Relaxed point defects in In2MgP4S12 (P2)

Each is one defect in a periodic cell, named by the atoms that it adds and removes. Nearby atoms may have rearranged, and its site needn't be the most stable one. Unless it was free, the lattice is the bulk crystal's, which may come from another functional.

One interstitial In atom (In7Mg3P12S36, charge +3), relaxed in r2SCAN+rVV10:
58
Lattice="8.0193 0 -6.5165 0 10.5495 0 10.2091 0 6.6207" pbc="T T T"
In 8.006 7.173 -6.495
P 7.953 0.055 -5.392
S 9.044 5.313 -4.86
S 9.048 8.917 -4.877
S 6.057 0.021 -4.817
S 9.011 1.673 -4.814
S 5.109 1.62 -1.746
S 2.063 3.619 -1.662
S 14.317 3.646 -1.659
S 14.091 0.075 -1.581
S 11.176 1.699 -1.571
S 8.095 3.561 -1.605
S 11.068 5.218 -1.573
S 4.954 5.272 -1.57
S 8.138 6.948 -1.589
S 2.111 7.078 -1.618
S 14.281 7.085 -1.553
S 5.1 8.849 -1.611
S 11.118 8.87 -1.572
S 8.072 10.474 -1.577
P 6.088 0.004 -1.079
P 2.934 5.298 -1.074
P 9.095 5.243 -1.039
P 15.198 5.332 -1.018
P 12.214 10.533 -1.033
In 5.708 3.323 0.036
In 12.201 7.082 0.032
Mg 2.993 9.067 -0.007
In 9.096 1.731 0.056
In 12.471 3.348 0.064
In 18.204 3.29 0.104
In 6.01 7.068 0.111
Mg 9.101 8.767 0.057
Mg 15.211 9.073 0.112
P 3.003 5.333 1.142
P 5.994 10.534 1.147
P 12.119 0.02 1.192
P 9.105 5.246 1.162
P 15.265 5.303 1.198
S 4.114 0.072 1.686
S 7.018 1.707 1.681
S 10.11 3.563 1.72
S 7.137 5.215 1.704
S 13.245 5.28 1.696
S 10.06 6.955 1.709
S 3.915 7.091 1.67
S 16.081 7.088 1.74
S 7.095 8.877 1.693
S 13.116 8.873 1.734
S 10.132 10.486 1.684
S 13.093 1.643 1.843
S 16.142 3.629 1.793
S 3.897 3.654 1.786
S 12.147 0.028 4.931
S 9.182 1.66 4.924
S 9.158 5.315 4.988
S 9.166 8.905 4.999
P 10.252 0.051 5.507

One interstitial In atom (In7Mg3P12S36, charge -1), loosely relaxed in r2SCAN+rVV10:
58
Lattice="8.0193 0 -6.5165 0 10.5495 0 10.2091 0 6.6207" pbc="T T T"
In 7.989 7.076 -6.477
P 7.908 10.503 -5.345
S 9.041 5.181 -4.992
S 8.94 1.579 -4.767
S 5.97 3.523 -4.848
S 9.006 8.828 -4.828
S 6.015 10.443 -4.771
S 4.627 5.403 -2.142
S 8.579 6.565 -2.087
S 5.155 1.685 -1.669
S 8.377 3.261 -1.602
S 14.381 3.477 -1.636
S 11.295 4.919 -1.559
S 14.32 6.954 -1.568
S 11.06 8.725 -1.59
S 11.101 1.477 -1.503
S 5.041 8.885 -1.487
S 14.048 10.502 -1.471
S 7.999 10.413 -1.399
P 2.847 5.311 -1.278
P 9.274 4.993 -1.127
P 15.216 5.19 -1.024
P 12.145 10.358 -0.996
P 6.001 0.032 -0.929
In 5.955 3.662 -0.071
In 12.162 6.926 -0.101
In 12.438 3.117 0.048
In 0.046 3.221 -0.022
In 6.199 6.609 -0.045
Mg 3.064 8.988 0.112
Mg 9.063 1.561 0.216
In 8.52 8.363 0.202
Mg 15.155 8.953 0.163
P 3.005 5.234 0.958
P 9.286 5.028 1.189
P 15.255 5.171 1.183
P 12.041 10.347 1.217
P 5.913 0.113 1.302
S 3.796 3.522 1.546
S 13.255 5.123 1.609
S 3.938 6.938 1.564
S 3.974 0.198 1.708
S 6.962 1.842 1.671
S 10.304 3.327 1.655
S 10.301 6.734 1.688
S 16.069 6.969 1.717
S 13.104 8.67 1.713
S 10.083 10.262 1.732
S 13.081 1.401 1.853
S 7.565 5.032 2.125
S 6.839 9.116 2.157
S 12.108 3.622 4.818
S 9.146 1.561 4.978
S 9.169 5.219 5.019
S 12.156 7.126 5.021
S 12.116 10.499 5.028
S 9.103 8.838 5.054
P 10.216 10.509 5.563

One interstitial In atom (In7Mg3P12S36, charge -3), loosely relaxed in r2SCAN+rVV10:
58
Lattice="8.0193 0 -6.5165 0 10.5495 0 10.2091 0 6.6207" pbc="T T T"
In 8.013 3.312 -6.47
P 7.939 0.026 -5.379
S 8.99 5.301 -4.994
S 9.011 8.897 -4.883
S 6.045 0.014 -4.802
S 8.999 1.63 -4.793
S 8.459 3.88 -2.178
S 4.664 5.226 -2.048
S 4.948 1.486 -1.632
S 11.224 1.683 -1.643
S 14.338 3.664 -1.642
S 8.467 7.147 -1.643
S 5.056 8.744 -1.551
S 14.12 0.001 -1.496
S 11.264 5.35 -1.55
S 14.327 7.121 -1.524
S 11.089 8.957 -1.507
S 7.925 10.441 -1.521
P 2.873 5.269 -1.234
P 9.232 5.354 -1.159
P 12.214 0.037 -1.004
P 15.212 5.352 -1.027
P 5.96 10.469 -0.967
In 6.04 3.509 -0.096
Mg 3.026 8.894 -0.072
In 12.331 3.374 -0.018
In 6.116 6.663 0.099
In 12.167 7.152 0.081
Mg 9.019 8.902 0.139
In 8.713 2.033 0.218
Mg 15.202 9.043 0.16
P 2.965 5.267 1.011
P 12.119 0.056 1.217
P 9.285 5.262 1.204
P 15.263 5.33 1.186
P 5.899 10.424 1.291
S 3.819 3.608 1.627
S 3.717 7.028 1.623
S 16.116 3.623 1.749
S 13.291 5.296 1.661
S 10.104 7.103 1.656
S 16.117 7.091 1.735
S 7.068 8.796 1.741
S 13.169 1.663 1.785
S 10.556 3.822 1.831
S 13.193 8.92 1.752
S 3.971 10.267 1.75
S 10.194 10.52 1.77
S 6.631 1.524 2.111
S 7.582 5.064 2.162
S 12.091 3.595 4.922
S 12.191 7.077 4.926
S 12.116 0.02 4.988
S 9.147 1.661 4.971
S 9.155 5.32 5.005
S 9.116 8.937 5.003
P 10.218 0.053 5.532
In 10.202 7.15 6.596

One interstitial In atom (In7Mg3P12S36, charge -2, atomic moments summing to 0.7 μB), loosely relaxed in r2SCAN+rVV10:
58
Lattice="8.0193 0 -6.5165 0 10.5495 0 10.2091 0 6.6207" pbc="T T T"
In 8.014 3.303 -6.478
P 7.942 0.023 -5.375
S 9.003 5.295 -4.996
S 9.013 8.884 -4.886
S 6.05 0.016 -4.79
S 9.003 1.63 -4.796
S 8.473 3.87 -2.169
S 4.663 5.216 -2.056
S 14.326 3.669 -1.655
S 5.007 1.538 -1.569
S 11.175 1.685 -1.615
S 11.264 5.368 -1.556
S 8.413 7.134 -1.607
S 5.073 8.761 -1.551
S 14.098 0.021 -1.495
S 14.324 7.127 -1.529
S 11.088 8.943 -1.504
S 7.952 10.446 -1.49
P 2.861 5.263 -1.249
P 9.237 5.353 -1.152
P 12.194 0.04 -1.001
P 15.204 5.353 -1.026
P 5.986 10.479 -0.938
In 6.069 3.546 -0.053
Mg 3.022 8.907 -0.065
In 12.339 3.37 -0.022
In 6.095 6.668 0.065
In 12.196 7.157 0.067
In 8.682 2.023 0.183
Mg 9.036 8.882 0.161
Mg 15.196 9.062 0.164
P 2.975 5.251 0.988
P 12.099 0.072 1.218
P 9.283 5.286 1.196
P 15.259 5.319 1.185
P 5.911 10.393 1.306
S 3.843 3.591 1.603
S 3.768 7.004 1.592
S 16.121 3.619 1.748
S 13.277 5.294 1.652
S 10.158 7.088 1.666
S 16.113 7.084 1.734
S 7.044 8.726 1.726
S 10.16 0.013 1.752
S 13.155 1.674 1.792
S 10.477 3.755 1.773
S 13.165 8.933 1.754
S 3.983 10.282 1.761
S 6.699 1.477 2.119
S 7.568 5.168 2.152
S 12.074 3.596 4.894
S 12.191 7.081 4.929
S 12.122 0.02 4.984
S 9.144 1.654 4.978
S 9.153 5.317 5.009
S 9.118 8.931 5.011
P 10.224 0.049 5.533
In 10.198 7.148 6.597

One interstitial P atom (In6Mg3P13S36, charge +1), loosely relaxed in r2SCAN+rVV10:
58
Lattice="8.0193 0 -6.5165 0 10.5495 0 10.2091 0 6.6207" pbc="T T T"
P 7.928 10.493 -5.388
S 9.151 5.208 -4.973
S 9.006 8.793 -4.86
S 8.972 1.567 -4.799
S 6.022 3.542 -4.842
S 6.042 10.443 -4.809
S 8.321 6.531 -2.032
S 4.974 5.184 -1.754
S 5.27 1.612 -1.735
S 2.114 7.003 -1.671
S 14.333 3.491 -1.624
S 11.206 4.987 -1.566
S 11.074 8.763 -1.59
S 4.854 8.927 -1.627
S 11.117 1.52 -1.496
S 8.217 3.252 -1.526
S 14.26 6.944 -1.54
S 14.067 10.5 -1.543
P 2.968 5.223 -1.18
S 7.991 10.059 -1.151
P 9.193 5.011 -1.135
P 15.182 5.194 -1.024
P 12.166 10.374 -1.004
P 5.943 10.482 -0.926
In 6.133 7.01 -0.32
In 5.98 3.398 0.006
In 12.055 7.017 0.005
In 12.392 3.189 0.111
Mg 15.162 8.941 0.112
Mg 2.971 8.985 0.108
Mg 9.167 1.495 0.214
P 8.065 8.494 0.332
P 3.113 5.266 1.02
P 9.21 5.083 1.098
P 15.274 5.18 1.182
P 12.092 10.429 1.223
P 5.863 0.093 1.321
S 4.08 7.006 1.506
S 3.978 3.584 1.637
S 7.216 5.209 1.586
S 6.979 1.764 1.703
S 10.09 3.347 1.695
S 13.285 5.17 1.697
S 16.113 6.97 1.703
S 13.13 8.718 1.709
S 3.964 0.126 1.782
S 13.2 1.476 1.795
S 10.222 6.655 1.814
S 10.192 10.375 1.803
S 7.089 9.193 2.146
S 9.17 1.554 4.935
S 12.289 3.538 4.878
S 9.148 5.198 4.955
S 9.157 8.802 5.009
S 12.139 10.467 4.99
P 10.237 10.498 5.518
In 10.232 3.205 6.572
In 10.197 7.039 6.597

One interstitial P atom (In6Mg3P13S36, charge +3), loosely relaxed in r2SCAN+rVV10:
58
Lattice="8.0193 0 -6.5165 0 10.5495 0 10.2091 0 6.6207" pbc="T T T"
P 7.919 0.097 -5.394
S 9.083 5.345 -4.887
S 8.92 8.946 -4.854
S 8.902 1.713 -4.741
S 5.011 1.667 -1.676
S 7.994 3.642 -1.719
S 7.958 10.531 -1.659
S 14.223 3.642 -1.644
S 4.98 5.325 -1.599
S 14.176 7.024 -1.563
S 2.096 7.141 -1.614
S 8.178 7.095 -1.627
S 4.966 8.918 -1.583
S 14.015 0.087 -1.5
S 10.979 5.118 -1.523
S 11.101 8.955 -1.548
S 10.948 1.753 -1.387
P 6.065 0.051 -1.08
P 8.933 5.277 -1.134
P 2.995 5.374 -1.089
P 15.152 5.305 -1.017
P 12.07 0.077 -0.899
In 5.964 3.289 0.046
P 11.647 3.331 0.035
In 0.235 3.422 -0.011
In 6.016 7.17 0.023
In 12.101 7.025 0.118
Mg 15.123 8.86 0.087
Mg 3.001 9.13 0.058
Mg 9.027 9.068 0.059
In 15.047 1.882 0.162
P 3.071 5.337 1.127
P 9.058 5.289 1.057
P 5.965 0.06 1.157
P 15.158 5.346 1.195
P 11.999 10.535 1.3
S 9.995 3.499 1.52
S 16.136 0.022 1.721
S 7.037 1.672 1.717
S 12.903 1.785 1.746
S 3.935 3.65 1.719
S 7.13 5.252 1.693
S 9.992 6.996 1.667
S 16.142 7.047 1.724
S 3.917 7.108 1.672
S 7.045 8.901 1.669
S 4.076 0.064 1.755
S 16.169 3.659 1.763
S 13.24 5.322 1.798
S 13.139 8.889 1.755
S 10.119 10.503 1.85
S 12.312 3.697 4.892
S 12.091 0.149 4.994
S 9.148 1.766 4.995
S 9.116 5.327 4.968
S 9.109 8.955 4.981
P 10.204 0.068 5.523
In 10.212 7.159 6.57

One interstitial P atom (In6Mg3P13S36, charge +5), loosely relaxed in r2SCAN+rVV10:
58
Lattice="8.0193 0 -6.5165 0 10.5495 0 10.2091 0 6.6207" pbc="T T T"
P 8.307 10.385 -5.264
S 6.095 3.654 -4.874
S 9.157 5.174 -4.892
S 9.195 8.664 -4.753
S 9.229 1.583 -4.627
P 7.333 1.048 -3.697
S 7.921 0.052 -1.904
S 8.121 3.61 -1.652
S 14.171 3.597 -1.675
S 11.038 5.278 -1.69
S 5.062 8.81 -1.674
S 4.925 1.639 -1.627
S 5.03 5.21 -1.648
S 2.157 7.004 -1.609
S 14.223 6.998 -1.593
S 8.207 7.054 -1.555
S 11.16 8.843 -1.602
S 14.09 0.103 -1.465
S 11.018 1.602 -1.547
S 2.018 10.53 -1.517
P 5.933 0.009 -1.117
P 3.051 5.224 -1.111
P 15.146 5.23 -1.076
P 9.066 5.259 -1.073
P 12.023 0.004 -0.967
In 12.077 3.443 -0.076
In 0.084 6.996 -0.039
In 6.107 7.005 0.028
Mg 15.14 8.758 0.037
In 6.088 3.279 0.061
In 12.173 6.954 0.056
Mg 3.147 8.861 0.063
Mg 9.261 8.793 0.194
S 14.891 0.986 0.359
P 3.146 5.177 1.101
P 9.204 5.195 1.137
P 15.275 5.253 1.136
P 6.122 10.537 1.119
P 12.085 10.338 1.257
S 13.308 1.486 1.587
S 7.224 1.584 1.612
S 7.189 8.832 1.575
S 4.031 3.501 1.697
S 10.159 3.524 1.684
S 7.237 5.204 1.703
S 13.306 5.173 1.713
S 4.046 6.936 1.653
S 10.146 6.934 1.713
S 16.191 7.024 1.661
S 13.218 8.72 1.721
S 4.245 10.448 1.738
S 10.249 10.517 1.867
S 12.326 3.56 4.896
S 9.101 5.257 4.855
S 9.236 1.565 5.083
S 9.212 8.868 5.111
P 10.334 10.518 5.607
In 10.261 3.456 6.459

One interstitial P atom (In6Mg3P13S36, charge -1), loosely relaxed in r2SCAN+rVV10:
58
Lattice="8.0193 0 -6.5165 0 10.5495 0 10.2091 0 6.6207" pbc="T T T"
P 7.947 0.007 -5.465
S 9.068 5.345 -5.044
S 9.01 8.854 -4.962
S 6.062 0.017 -4.877
S 9.036 1.605 -4.913
S 8.564 3.827 -2.679
S 2.089 3.582 -1.677
S 2.14 7.024 -1.681
S 4.94 1.509 -1.585
S 11.206 1.651 -1.64
S 5.012 5.257 -1.602
S 7.977 10.527 -1.551
S 14.097 10.496 -1.556
S 14.189 3.604 -1.532
S 8.134 6.883 -1.458
S 14.223 7.05 -1.474
S 5.097 8.767 -1.502
S 11.099 8.868 -1.492
S 11.113 5.27 -1.358
P 3.02 5.253 -1.132
P 12.199 0.011 -1.017
P 9.05 5.059 -0.984
P 15.1 5.271 -0.986
P 6.071 10.511 -0.977
P 8.4 3.011 -0.696
Mg 3.028 8.995 -0.029
In 5.973 3.223 0.061
Mg 9.089 9.01 0.126
Mg 15.165 9.008 0.124
In 12.048 3.317 0.173
In 6.144 7.014 0.208
In 12.106 7.117 0.211
P 3.063 5.289 1.069
P 12.078 0.061 1.209
P 15.244 5.292 1.209
P 9.208 5.417 1.283
P 5.949 10.526 1.264
S 3.906 7.049 1.641
S 10.168 0.111 1.712
S 3.956 3.638 1.727
S 16.148 7.061 1.699
S 13.158 1.665 1.775
S 16.154 3.61 1.755
S 13.289 5.279 1.804
S 10.056 7.219 1.816
S 7.092 8.872 1.76
S 13.173 8.929 1.756
S 4.033 10.414 1.752
S 7.244 5.348 1.911
S 6.866 1.603 1.962
S 10.218 3.827 2.019
S 9.207 1.647 4.876
S 9.113 8.895 4.939
S 12.136 10.501 4.903
S 9.075 5.256 4.974
P 10.238 0.013 5.448
In 10.185 7.134 6.484
In 10.179 3.288 6.586

One interstitial P atom (In6Mg3P13S36, charge -3), loosely relaxed in r2SCAN+rVV10:
58
Lattice="8.0193 0 -6.5165 0 10.5495 0 10.2091 0 6.6207" pbc="T T T"
P 8.099 0.104 -5.509
S 6.215 0.2 -4.955
S 9.225 1.696 -5.01
S 6.172 6.755 -5.016
S 9.119 5.25 -4.897
S 9.044 8.951 -4.936
S 2.43 7.037 -1.794
S 11.152 1.649 -1.75
S 8.138 3.571 -1.665
S 14.038 3.651 -1.672
S 10.937 8.902 -1.658
S 7.971 0.023 -1.592
S 4.984 1.559 -1.585
S 5.069 5.15 -1.582
S 10.963 5.287 -1.566
S 8.095 7.018 -1.549
S 14.319 7.08 -1.497
S 5.081 8.823 -1.454
S 13.988 10.394 -1.484
P 3.067 5.239 -1.15
P 15.09 5.217 -1.059
P 12.05 10.539 -1.057
P 8.992 5.259 -1.037
P 6.099 10.54 -0.988
In 6.057 3.241 0.012
In 12.119 7.144 -0.026
Mg 2.989 8.982 -0.006
Mg 9.024 8.982 0.048
In 12.083 3.27 0.098
In 18.185 3.37 0.138
In 6.025 7.048 0.168
Mg 15.312 9.009 0.182
P 3.041 5.212 1.08
P 15.237 5.184 1.148
P 11.761 0.061 1.156
P 9.016 5.227 1.175
P 5.968 10.531 1.234
S 9.822 0.307 1.477
S 16.011 3.4 1.632
S 3.855 7.009 1.641
S 13.016 1.526 1.737
S 3.998 3.58 1.686
S 9.94 3.574 1.734
S 7.03 5.149 1.688
S 13.247 5.189 1.667
S 9.831 6.968 1.727
S 7.093 8.87 1.741
S 4.068 10.408 1.752
S 6.911 1.647 1.851
P 12.264 8.682 2.017
S 14.222 8.893 2.349
S 9.35 1.769 4.817
S 8.988 5.125 4.805
S 9.029 9.098 4.824
S 12.164 10.418 4.821
S 12.243 3.659 4.875
P 10.27 0.075 5.397
In 10.27 7.116 6.215

One interstitial P atom (In6Mg3P13S36, charge +2, atomic moments summing to 0.7 μB), loosely relaxed in r2SCAN+rVV10:
58
Lattice="8.0193 0 -6.5165 0 10.5495 0 10.2091 0 6.6207" pbc="T T T"
P 7.928 0.084 -5.394
S 6.007 3.637 -4.875
S 9.091 5.343 -4.87
S 8.924 8.928 -4.858
S 8.932 1.688 -4.752
S 4.982 1.647 -1.668
S 7.931 3.636 -1.721
S 2.131 3.679 -1.72
S 7.947 10.529 -1.651
S 14.252 3.65 -1.639
S 10.91 5.081 -1.573
S 4.971 5.334 -1.597
S 14.282 7.016 -1.598
S 2.088 7.133 -1.608
S 8.165 7.092 -1.628
S 4.961 8.908 -1.575
S 11.076 9.053 -1.591
S 14.017 0.095 -1.492
S 10.981 1.827 -1.41
P 6.054 0.043 -1.076
P 8.898 5.259 -1.139
P 2.995 5.371 -1.087
P 15.195 5.311 -1.016
P 12.058 0.119 -0.909
In 5.952 3.28 0.044
In 0.236 3.409 -0.014
P 11.634 3.414 -0.006
In 6.027 7.162 0.033
In 12.101 7.038 0.141
Mg 15.106 8.849 0.095
Mg 2.998 9.11 0.064
Mg 9.052 9.065 0.061
In 15.036 1.884 0.163
P 3.066 5.335 1.132
P 9.016 5.3 1.058
P 5.962 0.049 1.16
P 15.176 5.322 1.204
P 12.019 0.037 1.294
S 9.994 3.53 1.506
S 16.148 0.014 1.72
S 7.027 1.661 1.719
S 12.894 1.858 1.725
S 3.915 3.636 1.711
S 7.079 5.208 1.673
S 9.882 6.998 1.707
S 16.156 7.037 1.724
S 3.924 7.098 1.68
S 7.054 8.904 1.67
S 4.073 0.048 1.755
S 13.171 8.988 1.798
S 10.131 10.534 1.837
S 13.3 5.278 1.856
S 12.092 0.125 4.996
S 9.151 1.735 4.991
S 9.17 5.277 4.985
S 9.105 8.937 4.992
P 10.203 0.047 5.524
In 10.201 7.133 6.576

One interstitial P atom (In6Mg3P13S36, charge +4, atomic moments summing to 0.6 μB), loosely relaxed in r2SCAN+rVV10:
58
Lattice="8.0193 0 -6.5165 0 10.5495 0 10.2091 0 6.6207" pbc="T T T"
P 8.279 10.419 -5.26
S 9.175 5.199 -4.859
S 6.156 3.801 -4.778
S 9.191 8.708 -4.738
S 9.189 1.625 -4.619
P 7.268 1.068 -3.691
S 7.898 0.028 -1.919
S 4.938 1.621 -1.671
S 2.107 3.56 -1.678
S 8.113 3.588 -1.666
S 11.06 5.193 -1.687
S 5.039 8.795 -1.684
S 14.053 10.478 -1.719
S 11.089 1.56 -1.582
S 14.289 3.528 -1.598
S 5.005 5.218 -1.643
S 2.115 7.004 -1.595
S 8.222 7.019 -1.574
S 14.26 6.974 -1.619
S 11.095 8.798 -1.601
S 1.994 0.034 -1.507
P 3.025 5.236 -1.089
P 9.086 5.224 -1.087
P 5.935 10.532 -1.13
P 12.149 10.487 -1.089
P 15.176 5.23 -1.05
In 12.158 3.326 -0.059
In 6.074 3.283 0.043
In 12.172 6.942 -0.028
In 0.041 7.02 0.016
In 6.124 6.998 0.012
Mg 3.119 8.873 0.032
Mg 15.067 8.907 0.017
Mg 9.275 8.809 0.179
S 15.047 0.95 0.77
P 3.154 5.21 1.119
P 9.215 5.168 1.122
P 6.093 10.531 1.1
P 15.279 5.326 1.161
P 12.09 10.33 1.159
S 7.202 1.574 1.584
S 4.058 6.969 1.646
S 7.171 8.831 1.554
S 13.307 1.434 1.712
S 4.047 3.53 1.704
S 10.156 3.491 1.664
S 7.237 5.181 1.681
S 13.304 5.191 1.7
S 10.152 6.906 1.682
S 16.136 7.135 1.658
S 13.146 8.68 1.694
S 4.206 10.472 1.681
S 10.25 0.015 1.768
S 9.135 5.274 4.894
S 9.19 1.597 5.146
S 9.215 8.888 5.128
P 10.309 0.004 5.617
In 10.255 3.468 6.513

One interstitial S atom (In6Mg3P12S37, charge +2), loosely relaxed in r2SCAN+rVV10:
58
Lattice="8.0193 0 -6.5165 0 10.5495 0 10.2091 0 6.6207" pbc="T T T"
In 8.04 7.144 -6.495
P 8.029 0.039 -5.4
S 9.077 1.743 -4.874
S 9.137 5.323 -4.894
S 9.119 8.918 -4.879
S 6.158 0.108 -4.816
S 5.937 3.684 -4.811
S 8.27 3.861 -1.9
S 5.065 1.635 -1.714
S 4.995 5.181 -1.712
S 2.052 0.013 -1.611
S 14.14 0.051 -1.573
S 11.184 1.686 -1.625
S 2.053 3.602 -1.628
S 14.343 3.681 -1.638
S 11.269 5.407 -1.596
S 2.109 7.009 -1.642
S 5.163 8.876 -1.603
S 8.068 0.254 -1.454
S 14.346 7.14 -1.541
S 8.328 7.154 -1.507
S 11.151 8.934 -1.515
P 3.089 5.291 -1.11
P 9.275 5.36 -1.128
P 6.139 0.079 -1.038
P 12.236 0.071 -1.02
P 15.193 5.371 -1.015
In 6.117 6.934 -0.156
In 3.24 1.836 0.034
In 12.316 3.309 -0.018
Mg 3.111 8.813 -0.034
In 18.043 3.421 0.109
In 12.202 7.196 0.127
Mg 9.143 9.105 0.108
Mg 15.231 9.113 0.115
S 7.474 2.917 0.336
P 9.378 5.215 1.102
P 3.106 5.265 1.102
P 12.139 0.078 1.213
P 15.271 5.379 1.199
P 6.05 10.523 1.2
S 7.283 4.72 1.359
S 4.098 6.971 1.612
S 7.043 8.781 1.649
S 4.058 3.628 1.738
S 13.295 5.326 1.709
S 9.957 7.051 1.736
S 16.175 7.135 1.736
S 13.235 8.935 1.731
S 4.068 10.472 1.675
S 10.248 0.029 1.802
S 13.229 1.683 1.761
S 10.435 3.693 1.78
S 7.021 1.506 2.116
S 9.288 1.693 4.9
S 9.168 5.343 4.969
S 9.267 8.936 4.986
P 10.296 0.075 5.517

One interstitial S atom (In6Mg3P12S37, charge +4), loosely relaxed in r2SCAN+rVV10:
58
Lattice="8.0193 0 -6.5165 0 10.5495 0 10.2091 0 6.6207" pbc="T T T"
In 8.042 7.133 -6.442
P 8.037 0.047 -5.398
S 6.153 0.117 -4.859
S 9.079 1.764 -4.879
S 9.143 8.94 -4.853
S 5.924 3.673 -4.775
S 9.154 5.303 -4.842
S 2.081 3.642 -1.654
S 5.018 5.282 -1.688
S 5.091 8.915 -1.668
S 8.134 10.54 -1.714
S 2.104 0.025 -1.598
S 14.162 0.047 -1.631
S 11.204 1.654 -1.576
S 5.328 1.794 -1.637
S 14.317 3.624 -1.621
S 11.089 5.215 -1.595
S 2.116 7.032 -1.615
S 14.329 7.079 -1.579
S 8.239 6.987 -1.544
S 11.19 8.875 -1.542
S 8.217 3.476 -1.368
P 6.245 0 -1.202
P 3.089 5.327 -1.086
P 12.275 0.034 -1.029
P 15.178 5.314 -1.019
P 9.195 5.306 -0.922
In 6.089 7.038 -0.07
In 3.163 1.883 -0.028
Mg 3.096 8.856 0.018
In 12.35 3.237 0.082
S 6.676 3.3 0.129
In 17.983 3.394 0.112
In 12.252 7.153 0.083
Mg 9.222 9.071 0.064
Mg 15.247 9.106 0.058
P 6.134 0.049 1.001
P 3.109 5.295 1.126
P 12.185 0.015 1.214
P 15.249 5.351 1.198
P 9.335 5.233 1.272
S 7.315 1.762 1.503
S 4.219 0.09 1.634
S 7.262 5.074 1.635
S 4.059 3.632 1.747
S 13.254 5.295 1.697
S 4.094 7.018 1.663
S 16.143 7.114 1.731
S 13.279 8.88 1.709
S 7.139 8.968 1.663
S 13.251 1.621 1.818
S 10.244 3.582 1.821
S 10.044 7.056 1.769
S 10.291 10.494 1.801
S 9.316 1.677 4.861
S 9.167 5.32 4.998
S 9.333 8.913 4.982
P 10.319 0.074 5.516

One interstitial S atom (In6Mg3P12S37, charge -2), loosely relaxed in r2SCAN+rVV10:
58
Lattice="8.0193 0 -6.5165 0 10.5495 0 10.2091 0 6.6207" pbc="T T T"
P 8.003 0.013 -5.461
S 9.116 5.265 -4.997
S 9.088 8.881 -4.959
S 6.101 0.024 -4.904
S 9.103 1.604 -4.912
S 6.313 3.56 -4.89
S 6.213 7.104 -4.947
S 10.846 5.344 -1.971
S 8.06 3.623 -1.687
S 2.172 7.047 -1.696
S 8 0.041 -1.582
S 11.178 1.626 -1.586
S 5.057 1.69 -1.609
S 5.027 5.259 -1.578
S 8.109 7.074 -1.596
S 5.039 8.91 -1.618
S 11.073 8.87 -1.591
S 14.098 10.468 -1.57
S 14.354 3.585 -1.492
S 14.289 6.987 -1.411
P 6.091 0.059 -1.053
P 3.05 5.273 -1.134
P 9.028 5.279 -1.113
P 12.197 10.511 -1.033
P 15.254 5.264 -0.861
In 12.007 6.998 -0.056
In 12.367 3.122 0.038
In 6.07 7.121 0.036
Mg 3.038 9.029 -0.047
Mg 9.021 8.968 0.04
In 6.153 3.326 0.108
Mg 15.204 8.951 0.144
P 3.08 5.276 1.076
P 5.914 0.017 1.171
S 11.398 4.991 1.207
P 9.174 5.202 1.155
P 12.081 10.458 1.194
P 15.562 5.267 1.344
S 6.977 5.312 1.499
S 3.889 7.079 1.588
S 3.934 3.592 1.666
S 13.117 8.726 1.652
S 7.021 8.911 1.676
S 4.002 10.529 1.672
S 10.175 10.485 1.705
S 13.176 1.5 1.809
S 6.98 1.606 1.803
S 9.59 7.151 1.767
S 9.251 3.413 2.039
S 13.834 5.272 2.198
S 12.324 3.626 4.845
S 9.237 1.624 4.872
S 9.147 5.286 4.92
S 9.165 8.882 4.95
S 12.162 10.502 4.877
P 10.269 0.002 5.45
In 10.347 3.277 6.495
In 10.299 7.103 6.489

One interstitial S atom (In6Mg3P12S37, charge -4), loosely relaxed in r2SCAN+rVV10:
58
Lattice="8.0193 0 -6.5165 0 10.5495 0 10.2091 0 6.6207" pbc="T T T"
In 7.898 3.061 -6.15
P 8.003 10.361 -5.409
S 9.053 8.666 -4.915
S 6.096 10.423 -4.896
S 9.104 1.389 -4.76
S 9.17 5.172 -4.782
S 4.985 1.411 -1.819
S 8.247 3.622 -1.778
S 4.929 5.193 -1.782
S 11.182 1.822 -1.674
S 2.196 3.382 -1.698
S 14.202 3.781 -1.716
S 5.038 8.684 -1.662
S 11.065 9.113 -1.674
S 7.991 10.446 -1.688
S 14.117 0.185 -1.607
S 11.003 5.345 -1.617
S 2.109 6.882 -1.64
S 8.187 7.046 -1.581
S 14.012 7.266 -1.494
P 15.328 5.444 -1.346
P 2.987 5.076 -1.156
P 6.086 10.386 -1.174
P 12.196 0.18 -1.111
P 9.058 5.278 -0.948
In 6.075 3.108 -0.335
Mg 15.139 9.011 -0.054
In 12.159 3.535 0.004
In 6.089 6.865 -0.026
In 12.153 7.245 -0.011
Mg 3.029 8.762 -0.038
Mg 9.156 9.017 0.056
P 15.222 5.279 0.985
P 5.995 10.407 1.048
P 12.095 0.175 1.118
P 3.075 5.08 1.066
S 6.8 4.803 1.221
P 8.992 5.432 1.372
S 10.279 7.254 1.467
S 10.179 0.167 1.631
S 7.004 1.494 1.559
S 3.896 3.38 1.598
S 13.274 5.361 1.637
S 3.951 6.881 1.564
S 16.107 7.041 1.611
S 7.075 8.73 1.587
S 4.09 10.353 1.585
S 13.111 1.81 1.69
S 10.107 3.77 1.734
S 13.228 9.101 1.674
S 16.004 3.624 1.88
S 8.192 6.177 3.287
S 9.258 1.475 5.01
S 9.213 8.712 4.966
S 12.184 10.357 4.96
S 9.508 4.739 5.376
P 10.282 10.395 5.511
In 10.186 6.835 6.575
